Relaxed point defects in TmRhSi3 (I4mm)

Each is one defect in a periodic cell, named by the atoms that it adds and removes. Nearby atoms may have rearranged, and its site needn't be the most stable one. Unless it was free, the lattice is the bulk crystal's, which may come from another functional.

One interstitial H atom (HRh2Si6Tm2), relaxed in r2SCAN with the lattice free:
11
Lattice="0.012 -0.1588 -9.6879 -2.0232 1.8926 -14.4962 4.1138 4.2923 0.0606" pbc="T T T"
Rh 2.138 6.015 -20.817
Tm 0.165 3.832 -19.357
Si 2.134 4.426 -16.954
Rh 0.105 3.922 -16.016
Tm 2.063 6.138 -14.39
Si 0.102 3.815 -13.721
Si 0.076 1.836 -12.286
Si 2.046 4.042 -12.21
H 2.127 3.647 -8.671
Si 0.177 1.979 -7.403
Si 0.047 0.031 -4.09
